Relaxed structures from a DFT study of these cases:
- rutile TiO2 with 1 Pb for Ti and 1 O vacancy in 8 formula units; lowest arrangement found, stress-free
- anatase TiO2 with 1 Pb for Ti and 1 O vacancy in 8 formula units; lowest arrangement found, stress-free
- α-PbO2-type TiO2 with 1 Pb for Ti and 1 O vacancy in 8 formula units; lowest arrangement found, stress-free
- brookite TiO2 with 1 Pb for Ti and 1 O vacancy in 8 formula units; lowest arrangement found, stress-free

They can include metastable forms, forms that only their symmetry keeps from distorting, and reference structures, such as a clean host or a free molecule. Many lattices were held, and may come from another functional. Learned potentials proposed many of the starting structures, and made any amorphous part.

A crystal, started in the rutile structure (PbTi7O15), loosely relaxed in PBEsol with the lattice free:
{"group": "Imm2", "cell": {"a": 6.424, "b": 12.081, "c": 6.608}, "sites": [["O", "2a", 0, 0, 0.2046], ["O", "2a", 0, 0, 0.8196], ["O", "2b", 0, 0.5, 0.8491], ["O", "4d", 0, 0.2438, 0.7976], ["O", "4d", 0, 0.2544, 0.1942], ["O", "8e", 0.1986, 0.1207, 0.5081], ["O", "8e", 0.2042, 0.3613, 0.5067], ["Pb", "2b", 0, 0.5, 0.3674], ["Ti", "2a", 0, 0, 0.5304], ["Ti", "4d", 0, 0.1222, 0.0282], ["Ti", "4d", 0, 0.2488, 0.4941], ["Ti", "4d", 0, 0.3609, 0.9597]]}

A crystal, started in the rutile structure (15 O, 1 Pb and 7 Ti atoms), loosely relaxed in PBEsol with the lattice free:
23
Lattice="4.6096 4.6068 -0.0045 4.6883 -4.6854 0.0877 -4.7029 0.0992 -6.1403" pbc="T T T"
O -3.066 1.419 -6.079
O 3.722 0.895 -4.731
O 0.953 3.789 -4.691
O -0.879 0.905 -4.598
O 1.185 -1.003 -4.462
Ti 2.422 2.476 -4.526
Ti 2.267 -2.509 -4.308
Ti 4.476 0.038 -3.386
Ti 0.277 -0.02 -3.267
O 1.402 1.482 -3.286
O 3.334 3.307 -3.227
O 1.498 -3.416 -2.976
O 3.428 -1.582 -3.036
O 3.889 0.612 -1.731
O 1.145 -0.902 -1.646
O 3.958 -3.821 -1.437
Ti 2.688 -2.331 -1.393
Pb 6.417 -1.519 -1.319
Ti 0.353 -0.01 -0.249
Ti 4.319 1.319 -0.152
O 6.127 1.369 -0.127
O 3.607 3.015 -0.054
O 3.396 -1.535 -0.007

A crystal, started in the rutile structure (PbTi7O15), relaxed in PBEsol with the lattice free:
{"group": "Cm", "cell": {"a": 13.544, "b": 6.453, "c": 6.774, "beta": 118.88}, "sites": [["O", "2a", 0.0098, 0, 0.6963], ["O", "2a", 0.2298, 0.5, 0.0172], ["O", "2a", 0.2377, 0.5, 0.4424], ["O", "2a", 0.2496, 0, 0.5697], ["O", "2a", 0.2579, 0, 0.969], ["O", "2a", 0.4958, 0, 0.2005], ["O", "2a", 0.4993, 0, 0.8106], ["O", "4b", 0.1189, 0.1922, 0.1317], ["O", "4b", 0.1199, 0.2973, 0.6179], ["O", "4b", 0.3711, 0.1882, 0.3883], ["O", "4b", 0.375, 0.3084, 0.8778], ["Pb", "2a", 0.4088, 0.5, 0.2778], ["Ti", "2a", 0.0007, 0, 0.9439], ["Ti", "2a", 0.1365, 0.5, 0.1395], ["Ti", "2a", 0.1494, 0, 0.6889], ["Ti", "2a", 0.2425, 0.5, 0.7151], ["Ti", "2a", 0.248, 0, 0.293], ["Ti", "2a", 0.3919, 0, 0.9102], ["Ti", "2a", 0.4926, 0, 0.5189]]}

A crystal, started in the rutile structure (PbTi7O15), relaxed in r2SCAN+rVV10 with the lattice free:
{"group": "Cm", "cell": {"a": 13.57, "b": 6.447, "c": 6.753, "beta": 118.76}, "sites": [["O", "2a", 0.0097, 0, 0.6973], ["O", "2a", 0.231, 0.5, 0.0191], ["O", "2a", 0.2389, 0.5, 0.4422], ["O", "2a", 0.2499, 0, 0.5703], ["O", "2a", 0.2573, 0, 0.9691], ["O", "2a", 0.4954, 0, 0.2007], ["O", "2a", 0.4998, 0, 0.8116], ["O", "4b", 0.1189, 0.1924, 0.1324], ["O", "4b", 0.1199, 0.2972, 0.6173], ["O", "4b", 0.3711, 0.1885, 0.389], ["O", "4b", 0.3748, 0.308, 0.8769], ["Pb", "2a", 0.4089, 0.5, 0.2792], ["Ti", "2a", 0.0003, 0, 0.9449], ["Ti", "2a", 0.1364, 0.5, 0.1382], ["Ti", "2a", 0.1489, 0, 0.6884], ["Ti", "2a", 0.2423, 0.5, 0.7135], ["Ti", "2a", 0.2481, 0, 0.2924], ["Ti", "2a", 0.3914, 0, 0.9092], ["Ti", "2a", 0.4923, 0, 0.5171]]}

A crystal, started in the rutile structure (PbTi7O15), relaxed in LDA with the lattice free:
{"group": "Cm", "cell": {"a": 13.418, "b": 6.398, "c": 6.678, "beta": 118.65}, "sites": [["O", "2a", 0.0089, 0, 0.6955], ["O", "2a", 0.2301, 0.5, 0.0158], ["O", "2a", 0.2387, 0.5, 0.4424], ["O", "2a", 0.251, 0, 0.5724], ["O", "2a", 0.2578, 0, 0.9723], ["O", "2a", 0.4958, 0, 0.2021], ["O", "2a", 0.4997, 0, 0.8102], ["O", "4b", 0.1185, 0.1927, 0.1325], ["O", "4b", 0.1196, 0.2966, 0.6172], ["O", "4b", 0.3709, 0.189, 0.388], ["O", "4b", 0.3745, 0.3077, 0.8776], ["Pb", "2a", 0.4092, 0.5, 0.2803], ["Ti", "2a", 0.0004, 0, 0.9464], ["Ti", "2a", 0.1359, 0.5, 0.1395], ["Ti", "2a", 0.1492, 0, 0.6893], ["Ti", "2a", 0.2432, 0.5, 0.7179], ["Ti", "2a", 0.2484, 0, 0.2899], ["Ti", "2a", 0.3913, 0, 0.9063], ["Ti", "2a", 0.4933, 0, 0.5135]]}

A crystal, started in the columbite structure (15 O, 1 Pb and 7 Ti atoms), relaxed in PBEsol with the lattice free:
23
Lattice="-0.1129 0.0969 5.0348 4.6361 5.4582 0.0048 -4.6929 5.5057 0.2099" pbc="T T T"
O -1.324 1.906 0.601
O 3.503 4.648 0.597
O -1.417 7.439 0.796
Ti 0.392 7.174 0.908
Ti 2.229 3.556 1.334
Pb -2.034 4.293 1.333
Ti -0.102 0.818 1.374
O 0.879 4.727 2.121
O 1.15 1.968 2.247
O 1.192 7.579 2.436
O -3.876 4.824 2.599
O 3.439 6.075 3.093
O -1.52 8.803 3.285
O -1.263 3.424 3.448
O -1.327 5.967 3.635
Ti 0.157 4.652 3.743
Ti 2.4 7.373 3.876
Ti -0.285 10.025 4.038
Ti -2.54 7.203 4.062
O 1.036 6.082 4.737
O 1.104 3.377 4.781
O 0.874 8.691 4.919
O -3.781 6.061 5.073

A crystal, started in the columbite structure (15 O, 1 Pb and 7 Ti atoms), loosely relaxed in r2SCAN+rVV10 with the lattice free:
23
Lattice="-0.1047 0.1054 5.0415 4.6358 5.456 0.0217 -4.67 5.4849 0.2127" pbc="T T T"
O -1.323 1.898 0.607
O 3.508 4.645 0.609
O -1.391 7.41 0.811
Ti 0.412 7.121 0.955
Ti 2.229 3.561 1.341
Pb -2.011 4.276 1.329
Ti -0.097 0.82 1.383
O 0.888 4.769 2.118
O 1.143 1.991 2.26
O 1.201 7.589 2.467
O -3.838 4.817 2.609
O 3.443 6.068 3.112
O -1.495 8.791 3.3
O -1.242 3.416 3.442
O -1.305 5.966 3.628
Ti 0.166 4.658 3.746
Ti 2.414 7.369 3.9
Ti -2.519 7.196 4.078
Ti -0.248 9.991 4.066
O 1.057 6.069 4.748
O 1.11 3.378 4.798
O 0.895 8.662 4.957
O -3.752 6.047 5.083

A crystal, started in the columbite structure (15 O, 1 Pb and 7 Ti atoms), loosely relaxed in LDA with the lattice free:
23
Lattice="-0.1194 0.1551 5.0154 4.6191 5.385 0.063 -4.5848 5.3569 0.2841" pbc="T T T"
O -1.293 1.85 0.606
O 3.522 4.586 0.655
O -1.322 7.275 0.935
Ti 0.446 6.822 1.068
Pb -2.007 4.094 1.323
Ti -0.067 0.817 1.426
Ti 2.235 3.534 1.367
O 0.823 4.854 2.036
O 1.126 2.039 2.288
O 1.26 7.536 2.456
O -3.75 4.741 2.697
O 3.445 6.036 3.133
O -1.475 8.705 3.393
O -1.214 3.406 3.463
Ti 0.173 4.626 3.717
O -1.235 5.916 3.763
Ti 2.392 7.291 3.956
Ti -2.48 7.128 4.188
Ti -0.182 9.839 4.19
O 1.123 5.978 4.706
O 1.101 3.364 4.809
O 0.893 8.467 4.983
O -3.679 5.953 5.15

A crystal, started in the brookite structure (15 O, 1 Pb and 7 Ti atoms), loosely relaxed in PBEsol with the lattice free:
23
Lattice="-0.0543 0.0233 5.1808 0.067 5.3101 0.0247 -9.4672 -0.1114 0.097" pbc="T T T"
O -2.274 3.703 0.111
O -7.263 2.208 0.154
O -6.574 4.784 0.235
Ti -3.517 2.24 0.765
O -4.834 3.351 1.113
Ti -1.21 5.061 1.118
O -0.018 1.192 1.202
O -9.288 3.856 1.181
O -4.321 0.665 1.639
Ti -8.243 2.332 1.738
Ti -5.887 4.932 1.943
O -2.434 1.958 2.351
O -7.049 0.953 2.537
O -1.896 4.616 2.784
O -6.935 3.565 2.897
Ti -3.518 0.498 3.379
O -9.381 2.525 3.551
O -4.692 4.539 3.625
Ti -1.606 2.849 3.734
Pb -8.507 0.194 4.209
O -4.543 1.901 4.287
Ti -5.986 3.216 4.526
O -2.196 1.121 4.802

A crystal, started in the brookite structure (15 O, 1 Pb and 7 Ti atoms), loosely relaxed in PBEsol with the lattice free:
23
Lattice="0.0208 -0.0129 5.1543 -0.0078 5.4604 -0.0137 -9.3336 0.0134 -0.0372" pbc="T T T"
O -7.244 1.936 0.185
Ti -3.471 2.332 0.637
Ti -1.211 4.891 0.744
O -0.048 0.775 0.94
O -4.901 3.367 0.922
Pb -5.639 0.064 1.434
O -0.233 3.483 1.628
Ti -8.183 2.171 1.825
O -2.728 1.991 2.375
O -2.294 4.784 2.364
O -7.464 0.559 2.695
O -6.918 3.124 2.765
Ti -1.303 3.16 3.215
Ti -3.414 0.388 3.507
O -0.083 1.879 3.537
O -4.735 4.589 3.634
O -4.611 1.786 4.201
O -0.287 4.592 4.192
Ti -5.925 3.225 4.3
Ti -8.234 0.437 4.359
O -2.281 3.352 4.911
O -2.626 0.55 5.124
O -7.025 4.662 5.078

A crystal, started in the brookite structure (15 O, 1 Pb and 7 Ti atoms), loosely relaxed in PBEsol with the lattice free:
23
Lattice="0.036 -0.0039 5.1367 0.1821 5.6321 -0.0036 -9.3253 -0.3051 -0.0647" pbc="T T T"
O -7.031 2.001 0.104
O -6.637 4.785 0.133
Ti -3.698 1.768 0.706
Ti -0.82 5.469 0.818
O -9.146 0.85 0.927
O -4.652 3.375 0.851
O -4.697 0.556 1.539
O 0.121 3.898 1.455
Ti -8.085 2.286 1.793
Ti -5.812 4.783 1.826
O -2.481 1.818 2.056
O -2.074 4.914 2.222
O -7.102 0.343 2.694
O -6.662 3.25 2.696
Ti -3.514 0.284 3.169
O -8.95 1.828 3.404
O -4.563 4.573 3.437
Pb -1.57 3.193 3.671
O -4.45 1.829 4.021
Ti -8.04 0.43 4.325
O 0.103 5.13 4.32
Ti -5.763 3.153 4.413
O -2.497 0.454 4.823

A crystal, started in the brookite structure (15 O, 1 Pb and 7 Ti atoms), loosely relaxed in PBEsol with the lattice free:
23
Lattice="0.0239 0.0272 5.278 0.0226 5.4309 0.0286 -9.3121 -0.038 -0.0429" pbc="T T T"
O -7.343 2.795 0.286
Ti -3.517 2.304 0.817
Ti -1.275 5.121 0.829
O -4.898 3.697 0.923
O -0.176 1.061 1.064
O -4.547 0.877 1.775
O -0.228 3.748 1.81
Ti -8.253 2.356 1.888
O -7.193 0.622 2.115
Ti -5.75 4.928 2.116
O -2.657 2.263 2.545
O -2.269 4.94 2.584
O -6.829 3.358 2.904
Ti -3.428 0.689 3.385
O -9.242 2.031 3.548
Ti -1.225 3.379 3.504
O -4.926 4.804 3.763
O -4.716 1.911 4.437
Ti -5.844 3.255 4.539
O -0.356 4.681 4.494
Pb -7.861 0.486 4.562
O -2.654 0.738 5.145
O -2.3 3.366 5.176

A crystal, started in the brookite structure (15 O, 1 Pb and 7 Ti atoms), loosely relaxed in PBEsol with the lattice free:
23
Lattice="0.1429 -0.0304 5.172 0.2107 5.5843 -0.0323 -9.5961 -0.355 -0.2559" pbc="T T T"
O -7.182 2.228 0.161
O -6.55 4.783 0.231
Ti -1.375 4.451 0.368
Ti -3.539 1.904 0.677
O -4.657 3.362 0.908
O 0.076 3.759 1.454
O -4.555 0.606 1.568
Ti -7.907 2.428 1.813
Ti -5.774 4.988 1.86
O -2.121 4.693 2.193
O -2.482 1.908 2.254
O -7.092 0.735 2.514
O -9.4 1.563 2.694
O -6.825 3.527 2.827
Ti -1.128 3.168 2.997
Ti -3.459 0.309 3.21
O -4.575 4.585 3.465
O -4.478 1.756 4.138
O -0.156 4.423 4.076
Pb -8.376 0.312 4.422
Ti -5.594 3.226 4.486
O -2.038 2.982 4.804
O -2.473 0.316 4.857

A crystal, started in the brookite structure (15 O, 1 Pb and 7 Ti atoms), relaxed in PBEsol with the lattice free:
23
Lattice="-0.0935 -0.0073 5.1558 0.2582 5.5229 -0.0077 -9.4696 -0.4347 0.1675" pbc="T T T"
O -7.042 1.961 0.217
O -6.357 4.558 0.23
Ti -3.399 1.837 0.721
O -4.559 3.117 1.083
O -9.297 0.749 1.229
O -9.122 3.593 1.229
Ti -0.848 5.398 1.231
O -4.382 0.353 1.723
Ti -8.076 2.109 1.777
Ti -5.667 4.731 1.939
O -2.207 1.445 2.34
O -6.998 0.531 2.569
O -1.805 4.465 2.652
O -6.737 3.269 2.869
Ti -3.567 0.047 3.397
Ti -1.447 2.805 3.388
O -9.174 2.086 3.504
O -4.495 4.269 3.605
Pb -8.478 -0.21 4.213
O -4.491 1.506 4.272
Ti -5.847 2.921 4.528
O -2.369 0.15 5.04
O -2.135 2.804 5.028

A crystal, started in the brookite structure (15 O, 1 Pb and 7 Ti atoms), loosely relaxed in r2SCAN+rVV10 with the lattice free:
23
Lattice="-0.0992 -0.01 5.1438 0.2574 5.517 -0.0108 -9.4721 -0.4327 0.1778" pbc="T T T"
O -7.033 1.952 0.225
O -6.38 4.559 0.226
Ti -3.396 1.846 0.732
O -4.566 3.123 1.083
O -9.299 0.739 1.228
O -9.122 3.583 1.219
Ti -0.845 5.377 1.226
O -4.389 0.359 1.717
Ti -8.073 2.096 1.779
Ti -5.674 4.735 1.927
O -2.21 1.442 2.351
O -7.001 0.536 2.59
O -1.817 4.445 2.639
O -6.747 3.273 2.859
Ti -3.569 0.045 3.396
Ti -1.445 2.798 3.399
O -9.176 2.092 3.512
O -4.501 4.266 3.599
Pb -8.504 -0.247 4.19
O -4.489 1.511 4.263
Ti -5.855 2.912 4.518
O -2.373 0.16 5.03
O -2.138 2.822 5.041

A crystal, started in the brookite structure (15 O, 1 Pb and 7 Ti atoms), loosely relaxed in LDA with the lattice free:
23
Lattice="-0.0929 -0.0171 5.0998 0.2435 5.4616 -0.0183 -9.3901 -0.4086 0.1669" pbc="T T T"
O -6.997 1.924 0.188
O -6.326 4.517 0.212
Ti -3.372 1.825 0.721
O -4.548 3.091 1.068
O -9.227 0.755 1.225
O -9.047 3.566 1.194
Ti -0.854 5.325 1.204
O -4.343 0.354 1.692
Ti -7.999 2.107 1.756
Ti -5.63 4.687 1.905
O -2.189 1.417 2.322
O -6.939 0.547 2.543
O -1.804 4.401 2.612
O -6.7 3.246 2.822
Ti -3.528 0.049 3.363
Ti -1.437 2.768 3.367
O -9.097 2.089 3.468
O -4.474 4.218 3.556
Pb -8.411 -0.184 4.169
O -4.448 1.5 4.213
Ti -5.803 2.886 4.466
O -2.355 0.164 4.973
O -2.115 2.798 5.006
